Relaxed surfaces of AlZr3N2 (P63/mmc)

Miller indices refer to the conventional cell with roughly a = 3.2 Å, c = 19.8 Å. A slab's termination, or an adsorbate's site, needn't be the most stable one. Unless it was free, the lattice is the bulk crystal's, which may come from another functional.

A (0001) slab (2 Al, 4 N and 6 Zr atoms), relaxed in RPBE with the first 6 atoms held:
12
Lattice="3.2534 0 0 -1.6267 2.8175 0 0 0 32.6069" pbc="T T F"
Al 0 0 6.285
Zr 1.627 0.939 8.552
N 0 1.878 9.906
Zr 0 0 11.234
N 1.627 0.939 12.562
Zr 0 1.878 13.889
Al 0 0 16.23
Zr 0 1.878 18.558
N 1.627 0.939 19.886
Zr 0 0 21.219
N 0 1.878 22.53
Zr 1.627 0.939 23.855

A (0001) slab with CO added as an adsorbate (8 Al, 1 C, 16 N, 1 O and 24 Zr atoms), relaxed in RPBE with the first 24 atoms held:
50
Lattice="6.5068 0 0 -3.2534 5.635 0 0 0 32.6069" pbc="T T F"
Al 0 0 6.285
Al 3.253 0 6.285
Al -1.627 2.818 6.285
Al 1.627 2.818 6.285
Zr 1.627 0.939 8.552
Zr 4.88 0.939 8.552
Zr 0 3.757 8.552
Zr 3.253 3.757 8.552
N 0 1.878 9.906
N 3.253 1.878 9.906
N -1.627 4.696 9.906
N 1.627 4.696 9.906
Zr 0 0 11.234
Zr 3.253 0 11.234
Zr -1.627 2.818 11.234
Zr 1.627 2.818 11.234
N 1.627 0.939 12.562
N 4.88 0.939 12.562
N 0 3.757 12.562
N 3.253 3.757 12.562
Zr 0 1.878 13.889
Zr 3.253 1.878 13.889
Zr -1.627 4.696 13.889
Zr 1.627 4.696 13.889
Al 3.257 0 16.221
Al -1.625 2.818 16.221
Al 1.629 2.821 16.221
Al 3.252 5.634 16.219
Zr 0.001 1.883 18.553
Zr 3.258 1.881 18.561
Zr -1.622 4.694 18.553
Zr 1.622 4.693 18.554
N 1.627 0.939 19.871
N 4.88 0.946 19.874
N 0.003 3.759 19.876
N 3.259 3.753 19.874
Zr 3.25 0.015 21.19
Zr -1.62 2.821 21.189
Zr 1.638 2.807 21.19
Zr 3.25 5.633 21.181
N 0.001 1.878 22.531
N 3.269 1.887 22.512
N -1.627 4.697 22.531
N 1.631 4.698 22.535
Zr 1.54 0.889 23.904
Zr 4.878 0.958 23.871
Zr 3.269 3.745 23.871
Zr 0.072 3.798 23.885
C 0.032 0.018 25.121
O 2.132 4.987 25.431

A (0001) slab with CO added as an adsorbate (8 Al, 1 C, 16 N, 1 O and 24 Zr atoms), relaxed in RPBE with the first 24 atoms held:
50
Lattice="6.5068 0 0 -3.2534 5.635 0 0 0 32.6069" pbc="T T F"
Al 0 0 6.285
Al 3.253 0 6.285
Al -1.627 2.818 6.285
Al 1.627 2.818 6.285
Zr 1.627 0.939 8.552
Zr 4.88 0.939 8.552
Zr 0 3.757 8.552
Zr 3.253 3.757 8.552
N 0 1.878 9.906
N 3.253 1.878 9.906
N -1.627 4.696 9.906
N 1.627 4.696 9.906
Zr 0 0 11.234
Zr 3.253 0 11.234
Zr -1.627 2.818 11.234
Zr 1.627 2.818 11.234
N 1.627 0.939 12.562
N 4.88 0.939 12.562
N 0 3.757 12.562
N 3.253 3.757 12.562
Zr 0 1.878 13.889
Zr 3.253 1.878 13.889
Zr -1.627 4.696 13.889
Zr 1.627 4.696 13.889
Al 3.258 0.005 16.224
Al 6.503 0.005 16.224
Al -1.627 2.82 16.222
Al 1.627 2.824 16.221
Zr -0.001 1.892 18.558
Zr 3.255 1.892 18.558
Zr -1.627 4.708 18.565
Zr 1.627 4.699 18.555
N 1.627 0.95 19.871
N 4.88 0.948 19.866
N 0.009 3.767 19.876
N 3.245 3.767 19.876
Zr 3.268 0.012 21.207
Zr 6.492 0.012 21.207
Zr -1.627 2.838 21.164
Zr 1.627 2.815 21.216
N -1.627 4.684 22.449
N -0.018 1.876 22.538
N 3.271 1.876 22.538
N 1.627 4.732 22.538
Zr 4.88 1.034 23.848
Zr 0.031 3.772 23.859
Zr 3.222 3.772 23.859
Zr 1.627 0.707 24.012
C -1.627 4.565 25.237
O -1.627 3.161 25.281
